Relaxed surfaces of Ba2YSbO6 (Fm-3m)

Miller indices refer to the conventional cell with roughly a = 8.4 Å. A slab's termination, or an adsorbate's site, needn't be the most stable one. Unless it was free, the lattice is the bulk crystal's, which may come from another functional.

A (310) slab (16 Ba, 48 O, 8 Sb and 8 Y atoms), relaxed in r2SCAN:
80
Lattice="8.4338 0 0 0 13.3351 0 0 0 26.394" pbc="T T F"
O 0 2.13 8.117
O 4.217 9.024 8.167
O 2.024 3.954 8.545
O 6.41 3.954 8.545
Y 4.217 4.266 8.612
Sb 0 3.946 8.685
Ba 2.301 10.716 8.736
Ba 6.133 10.716 8.736
O 0 5.85 9.067
O 4.217 12.547 9.091
O 0 12.599 9.268
O 4.217 6.15 9.389
Ba 1.966 1.241 9.742
Ba 6.468 1.241 9.742
Y 0 7.869 9.948
Sb 4.217 8.084 9.861
O 2.199 8.116 9.962
O 6.235 8.116 9.962
O 0 10.055 10.383
O 4.217 3.212 10.475
O 0 3.511 10.569
O 4.217 9.929 10.712
Sb 0 11.956 11.118
Ba 2.118 5.365 11.211
Ba 6.315 5.365 11.211
O 1.994 11.961 11.179
O 6.44 11.961 11.179
Y 4.217 12.08 11.237
O 0 0.547 11.77
O 4.217 7.421 11.766
O 4.217 0.807 11.946
O 0 7.172 11.97
O 2.234 2.692 12.483
Sb 4.217 2.689 12.453
O 6.2 2.692 12.483
Ba 2.148 9.352 12.542
Ba 6.286 9.352 12.542
Y 0 2.642 12.572
O 4.217 4.599 12.972
O 0 11.275 12.977
O 0 4.735 13.422
O 4.217 11.395 13.417
Y 4.217 6.692 13.822
Sb 0 6.645 13.941
O 1.983 6.642 13.911
O 6.451 6.642 13.911
Ba 2.069 13.317 13.852
Ba 6.365 13.317 13.852
O 4.217 2.163 14.424
O 0 8.528 14.448
O 0 1.914 14.628
O 4.217 8.788 14.624
Ba 2.098 3.97 15.183
Ba 6.335 3.97 15.183
Y 0 10.59 15.157
O 2.223 10.709 15.215
O 6.211 10.709 15.215
Sb 4.217 10.714 15.276
O 0 12.74 15.682
O 4.217 5.824 15.825
O 0 6.123 15.919
O 4.217 12.614 16.011
O 2.018 1.218 16.432
O 6.416 1.218 16.432
Y 4.217 1.465 16.446
Sb 0 1.251 16.533
Ba 2.251 8.094 16.652
Ba 6.182 8.094 16.652
O 0 3.185 17.005
O 4.217 10.071 17.126
O 4.217 3.484 17.326
O 0 10.122 17.303
Sb 4.217 5.388 17.708
Ba 1.916 11.954 17.658
Ba 6.518 11.954 17.658
Y 0 5.068 17.782
O 2.193 5.38 17.849
O 6.241 5.38 17.849
O 0 0.311 18.227
O 4.217 7.205 18.277

A (511) slab (14 Ba, 42 O, 7 Sb and 7 Y atoms), relaxed in r2SCAN with the first 25 atoms held:
70
Lattice="5.9636 0 0 -2.9818 15.494 0 0 0 26.8687" pbc="T T F"
O 0 6.344 11.439
O -1.408 13.98 11.529
O 1.408 13.98 11.529
Ba 2.982 6.312 11.552
Y 0 0 11.958
O 1.574 1.514 12.386
O 4.39 1.514 12.386
Ba 0 9.182 12.364
O 2.982 9.15 12.476
Sb 2.982 2.869 12.769
O 0 12.083 13.062
O 1.574 4.224 13.153
O 4.39 4.224 13.153
Ba 2.982 12.051 13.175
Y 0 5.739 13.581
O 1.574 7.253 14.009
O 4.39 7.253 14.009
Ba 0 14.92 13.987
O 2.982 14.888 14.099
Sb 2.982 8.608 14.392
O 2.982 2.327 14.685
Ba 0 2.295 14.798
O -1.574 9.963 14.776
O 1.574 9.963 14.776
Y 0 11.477 15.204
Sb 0.003 1.332 7.913
O 2.711 10.743 8.324
O 1.475 2.455 8.439
O 4.5 2.464 8.434
Ba 0.148 10.506 8.447
Y 2.985 4.052 8.762
O 1.382 5.51 9.13
O 4.576 5.518 9.156
O 0.028 13.14 9.238
Ba 2.986 13.035 9.267
Sb 0.008 6.813 9.59
O -0.003 0.409 9.656
O -1.294 8.262 9.665
O 1.353 8.221 9.76
Ba 2.984 0.476 10.033
Y 3.003 9.691 10.166
O -1.405 11.23 10.736
Ba 0.001 3.479 10.782
O 2.982 3.462 10.831
O 1.401 11.209 10.82
Sb 0.003 12.6 11.16
O 0.05 4.954 15.604
Ba 2.987 5.144 15.587
O -1.579 13.03 15.577
O 1.537 13.063 15.557
Sb 2.972 14.357 16.008
O 4.59 0.297 16.29
O 2.978 7.993 16.329
O 1.409 0.226 16.383
Ba -0.004 8.424 16.707
Y 2.96 1.702 17.034
O 0.045 10.928 17.26
O 4.571 3.247 17.361
Ba 2.95 10.987 17.358
O 1.27 3.135 17.487
Sb -0.002 4.607 17.488
O 1.38 5.884 17.949
O 4.649 5.956 17.942
Ba -0.011 13.723 17.904
O 2.931 13.834 17.92
Y 2.987 7.244 18.385
Ba -0.157 0.898 18.739
O 3.268 0.62 18.827
O 3.749 9.167 19.039
O 2.237 9.158 19.06

A (511) slab (28 Ba, 84 O, 14 Sb and 14 Y atoms), relaxed in r2SCAN:
140
Lattice="11.9273 0 0 -2.9818 15.494 0 0 0 27.1617" pbc="T T F"
Y 0.01 0.328 8.003
O 1.551 1.533 8.373
O 7.723 1.536 8.431
O 10.373 1.484 8.443
O 4.2 1.519 8.482
Ba -0.006 9.378 8.524
O 3.036 9.425 8.472
Ba 5.895 9.371 8.533
O 9.056 9.395 8.461
Sb 2.961 2.881 8.915
Sb 8.965 2.875 8.912
O 1.588 4.23 8.964
O 10.375 4.187 9.006
O -0.091 11.943 9.024
O 5.797 11.961 9.007
O 4.369 4.211 9.219
O 7.583 4.235 9.185
Ba 9.017 11.878 9.309
Ba 3.021 11.98 9.275
Y 0.011 5.667 9.517
Y 5.971 5.668 9.564
O 9.007 14.744 9.787
O 1.468 7.324 9.86
O 4.469 7.308 9.913
O 7.435 7.34 9.857
O 10.439 7.27 9.927
Ba 0.213 14.915 9.916
Ba 5.738 14.916 9.904
O 3.016 14.764 10.056
Sb 2.975 8.597 10.245
Sb 8.948 8.578 10.236
Ba 5.971 2.105 10.372
O 7.554 9.983 10.728
O 2.795 2.433 10.779
O 9.052 2.422 10.779
O -1.563 9.929 10.828
O 4.39 9.944 10.829
O 1.567 9.966 10.762
Ba -0.007 2.331 10.875
Y 5.969 11.513 11.141
Y 0.005 11.5 11.17
Ba 3.024 5.213 11.532
Ba 8.918 5.203 11.535
O 7.554 13.02 11.486
O 0.044 5.042 11.586
O 6.003 5.165 11.641
O -1.606 12.974 11.57
O 1.564 12.976 11.608
O 4.374 12.942 11.681
Sb 8.947 14.354 11.9
Sb 2.977 14.34 11.974
O 1.421 0.206 12.21
O 10.533 0.24 12.166
O 2.923 8.005 12.176
O 8.902 8.011 12.176
O 4.525 0.216 12.275
O 7.409 0.18 12.339
Ba 0 8.05 12.297
Ba 5.964 8.05 12.332
Y 3.005 1.731 12.835
Y 8.923 1.722 12.838
O 4.532 3.272 13.214
Ba 2.988 10.892 13.16
Ba 8.944 10.879 13.167
O 1.371 3.199 13.309
O 7.367 3.227 13.264
O 10.526 3.243 13.252
O 0.033 10.821 13.347
O 6.041 10.824 13.283
Sb 0 4.591 13.581
Sb 5.964 4.591 13.581
O 8.912 13.855 13.815
O 1.402 5.938 13.909
O 7.395 5.909 13.948
O 4.56 5.955 13.898
O 10.556 5.983 13.852
O 2.904 13.852 13.879
Ba 0.001 13.796 13.995
Ba 5.958 13.783 14.002
Y 3.004 7.46 14.323
Y 8.922 7.451 14.327
Ba 5.963 1.131 14.83
O 4.519 9.002 14.823
Ba 0 1.131 14.865
O 7.402 8.965 14.887
O 3.025 1.171 14.986
O 9.005 1.176 14.986
O 1.395 8.942 14.995
O -1.421 8.976 14.952
Sb 5.969 10.336 15.188
Sb -0.001 10.321 15.262
O 5.924 4.017 15.52
O 4.571 11.734 15.481
Ba 3.01 3.979 15.627
Ba 8.903 3.969 15.63
O -0.044 4.14 15.576
O -1.376 11.702 15.591
O 7.382 11.7 15.554
O 1.391 11.655 15.676
Y 2.977 13.163 16.02
Y 8.94 13.176 15.991
Ba 0.007 6.851 16.287
O -1.419 14.746 16.334
O 4.556 14.732 16.332
O 9.132 6.748 16.383
O 2.875 6.76 16.382
O 1.391 14.693 16.433
O 7.378 14.709 16.4
Ba 5.956 7.076 16.789
Sb 2.979 0.603 16.925
Sb 8.952 0.584 16.916
O 5.93 9.911 17.106
O 1.488 1.911 17.234
O 7.458 1.873 17.248
Ba 8.732 9.761 17.246
O 4.493 1.842 17.305
O 10.459 1.858 17.302
Ba 3.207 9.759 17.258
O -0.061 9.932 17.374
Y -0.011 3.515 17.645
Y 5.956 3.514 17.597
O 7.558 4.971 17.942
Ba 5.924 12.696 17.887
Ba -0.071 12.797 17.853
O 4.344 4.946 17.977
O 9.037 12.732 18.137
O 1.552 4.995 18.155
O 10.339 4.952 18.198
Sb 2.962 6.306 18.249
Sb 8.966 6.3 18.246
O 3.149 12.714 18.155
Ba 3.051 15.304 18.629
Ba 8.952 15.297 18.638
O 4.204 7.646 18.731
O 1.554 7.698 18.718
O 7.727 7.663 18.68
O -0.11 15.281 18.701
O 5.91 15.251 18.689
O 10.376 7.649 18.788
Y -0.01 8.854 19.159

A (310) slab (16 Ba, 48 O, 8 Sb and 8 Y atoms), relaxed in r2SCAN with the first 36 atoms held:
80
Lattice="8.4338 0 0 0 13.3351 0 0 0 26.6904" pbc="T T F"
Sb 0 4.001 11.345
O 1.991 4.001 11.345
Y 4.217 4.001 11.345
O 6.443 4.001 11.345
Ba 2.108 10.668 11.345
Ba 6.325 10.668 11.345
O 4.217 12.705 11.901
O 0 5.89 11.975
O 4.217 6.112 12.049
O 0 12.631 12.123
Ba 2.108 1.334 12.678
Ba 6.325 1.334 12.678
Y 0 8.001 12.678
O 2.226 8.001 12.678
Sb 4.217 8.001 12.678
O 6.208 8.001 12.678
O 0 3.371 13.234
O 4.217 9.89 13.308
O 0 10.112 13.382
O 4.217 3.297 13.456
Ba 2.108 5.334 14.012
Ba 6.325 5.334 14.012
Sb 0 12.002 14.012
O 1.991 12.002 14.012
Y 4.217 12.002 14.012
O 6.443 12.002 14.012
O 0 0.556 14.642
O 4.217 7.371 14.568
O 4.217 0.778 14.716
O 0 7.297 14.79
Y 0 2.667 15.345
O 2.226 2.667 15.345
Sb 4.217 2.667 15.345
O 6.208 2.667 15.345
Ba 2.108 9.335 15.345
Ba 6.325 9.335 15.345
O 0 1.367 8.116
O 0 7.432 8.236
O 2.045 9.243 8.721
O 6.389 9.243 8.721
Ba 1.938 2.765 8.785
Ba 6.496 2.765 8.785
Sb 0 9.232 8.821
Y 4.217 9.528 8.773
O 0 11.13 9.216
O 4.217 4.889 9.322
O 0 4.535 9.449
O 4.217 11.497 9.411
Y 0 13.324 9.694
O 2.296 0.121 9.879
O 6.138 0.121 9.879
Ba 2.064 6.532 9.905
Ba 6.37 6.532 9.905
Sb 4.217 13.315 10.097
O 4.217 1.921 10.377
O 4.217 8.654 10.723
O 0 8.821 10.705
O 0 2.053 10.843
O 4.217 4.614 15.847
O 4.217 11.181 15.986
O 0 11.349 15.967
O 0 4.747 16.314
Sb 0 6.687 16.594
Ba 2.153 0.136 16.785
Ba 6.28 0.136 16.785
O 1.921 6.547 16.812
O 6.513 6.547 16.812
Y 4.217 6.679 16.997
O 4.217 2.133 17.241
O 0 8.506 17.28
O 0 1.779 17.369
O 4.217 8.873 17.474
Ba 2.279 3.902 17.905
Ba 6.155 3.902 17.905
Y 0 10.475 17.917
Sb 4.217 10.77 17.869
O 2.172 10.76 17.97
O 6.262 10.76 17.97
O 4.217 12.571 18.454
O 4.217 5.301 18.574

A (311) slab (20 Ba, 60 O, 10 Sb and 10 Y atoms), relaxed in r2SCAN:
100
Lattice="10.3293 0 0 3.4431 11.4195 0 0 0 28.5145" pbc="T T F"
Y 3.711 11.344 8.095
O 8.09 3.575 8.645
O 9.827 9.156 8.602
O 1.777 1.064 8.73
Ba 6.905 1.286 8.687
O 2.571 3.632 8.741
Ba 8.739 6.802 8.654
O 3.628 6.93 8.712
O 4.279 9.535 8.728
O 4.414 0.421 9.31
Sb 5.155 7.821 9.348
Sb 3.405 2.065 9.352
O 6.834 8.761 9.433
O 9.257 0.36 9.619
O 5.118 2.965 9.743
O 6.193 6.186 9.656
Ba 10.344 3.301 9.799
Ba 11.995 8.624 9.757
O 10.936 6.061 9.877
Y 8.631 9.876 10.19
Y 6.893 4.205 10.336
Ba 3.342 5.226 10.732
O 10.388 11.006 11.087
O 2.819 2.059 11.177
O 7.724 2.219 11.226
O 4.6 8.063 11.173
O 8.647 5.242 11.269
O 9.365 7.964 11.269
Ba 5.192 10.874 11.253
Sb 8.611 0.509 11.67
Sb 10.313 6.241 11.729
O 10.286 1.47 12.106
O 12.924 10.199 12.064
O 11.212 4.51 12.206
O 11.97 7.25 12.214
O 7.551 10.235 12.349
Ba 5.221 1.591 12.406
O 5.824 4.495 12.379
Ba 6.917 7.238 12.401
Y 1.704 2.617 13.01
Y 3.402 8.301 13.025
O 7.95 0.638 13.549
Ba 10.269 9.359 13.5
Ba 8.563 3.653 13.597
O 9.685 6.426 13.604
O 2.536 0.682 13.814
O 3.492 3.669 13.79
O 4.267 6.418 13.815
O 5.203 9.422 13.768
Sb 5.165 4.672 14.257
Sb 6.886 10.381 14.257
O 6.063 2.926 14.699
O 6.837 5.674 14.724
O 7.793 8.661 14.7
O 8.569 11.34 14.747
O 10.973 2.917 14.911
Ba 1.766 5.69 14.918
O 12.708 8.705 14.965
Ba 3.503 11.404 15.015
Y 6.927 1.042 15.49
Y 8.626 6.726 15.505
Ba 3.413 2.105 16.114
O 4.505 4.849 16.135
Ba 5.108 7.752 16.109
O 6.222 10.528 16.165
O 8.689 2.093 16.301
O 9.447 4.834 16.308
O 10.372 7.873 16.409
O 11.178 10.564 16.451
Sb 10.346 3.102 16.785
Sb 12.048 8.834 16.844
O 0.964 1.379 17.245
O 1.683 4.101 17.246
O 5.729 1.28 17.341
O 2.605 7.124 17.289
O 7.511 7.285 17.338
Ba 8.58 9.889 17.261
O 3.384 9.757 17.428
Ba 6.987 4.117 17.782
Y 3.436 5.138 18.179
Y 5.142 10.887 18.325
O 9.722 3.282 18.638
Ba 10.314 6.042 18.716
Ba 8.664 0.72 18.757
O 5.212 6.378 18.771
O 4.136 3.157 18.858
O 11.402 8.983 18.895
O 3.496 0.582 19.082
Sb 5.174 1.522 19.166
Sb 6.924 7.279 19.163
O 5.915 8.923 19.204
O 6.701 2.413 19.802
O 7.759 5.711 19.773
Ba 3.425 8.057 19.828
O 8.552 8.279 19.785
O 9.494 11.228 19.786
O 0.502 0.187 19.912
Ba 1.591 2.542 19.861
O 2.239 5.768 19.87
Y 10.061 9.419 20.42

A (221) slab (16 Ba, 48 O, 8 Sb and 8 Y atoms), relaxed in r2SCAN with the first 30 atoms held:
80
Lattice="5.9636 0 0 0 17.8909 0 0 0 27.0451" pbc="T T F"
O 2.982 4.859 11.531
Ba 0 4.97 11.492
Ba 2.982 13.915 11.492
O 0 14.026 11.453
O 1.408 16.372 12.117
O 4.556 16.372 12.117
Sb 2.982 2.982 12.195
Y 0 11.927 12.195
O 1.408 7.482 12.273
O 4.556 7.482 12.273
Ba 0 0.994 12.898
O 2.982 1.104 12.859
O 0 9.829 12.937
Ba 2.982 9.939 12.898
O 1.574 3.451 13.523
O 4.39 3.451 13.523
Sb 0 7.952 13.601
Y 2.982 16.897 13.601
O 1.574 12.452 13.679
O 4.39 12.452 13.679
Ba 2.982 5.964 14.304
O 0 6.074 14.264
O 2.982 14.799 14.343
Ba 0 14.909 14.304
O 1.408 8.421 14.928
O 4.556 8.421 14.928
Y 0 3.976 15.006
Sb 2.982 12.921 15.006
O 1.408 17.422 15.084
O 4.556 17.422 15.084
Sb 5.963 5.842 8.02
Y 3.002 14.901 8.204
O 1.477 10.504 8.254
O 4.519 10.506 8.261
O 3.873 1.537 8.361
O 0.167 3.93 8.457
O 2.991 12.94 8.584
Ba 0.013 12.521 8.667
Ba 2.944 3.871 8.848
Y 5.705 1.885 9.302
O 4.515 6.164 9.275
O 1.337 6.378 9.316
Sb 2.995 10.886 9.36
O 1.446 15.46 9.41
O 4.551 15.453 9.415
Ba 0.022 9.012 9.936
O 0.053 17.776 10.147
Ba 2.949 0.059 10.24
O 3.003 9.117 10.255
O 1.609 11.545 10.706
O 4.351 11.565 10.713
O 1.646 2.474 10.758
Y 2.98 7.012 10.762
Sb 0.006 15.904 10.789
O 4.497 2.568 10.934
O 5.932 1.883 15.578
O 2.954 11.041 15.608
Ba 3.014 1.976 15.74
Ba 5.945 10.85 15.69
O 1.752 4.249 16.341
O 1.483 13.344 16.272
Sb 0.003 0.086 16.424
Y 2.982 8.939 16.427
O 4.306 13.322 16.489
O 4.463 4.508 16.613
O 0.031 16.074 17.119
O 3.127 6.839 17.208
Ba 2.972 16.493 17.287
Ba 5.951 7.3 17.458
O 4.528 0.624 17.624
O 1.441 0.668 17.607
O 1.34 9.633 17.701
Y 0.064 14.022 17.662
Sb 2.85 4.998 17.75
O 4.567 9.771 17.753
Ba 5.919 2.91 18.54
Ba 2.762 11.611 18.514
O 1.211 5.375 18.723
O 3.527 3.789 19.037
O 1.109 13.221 19.251
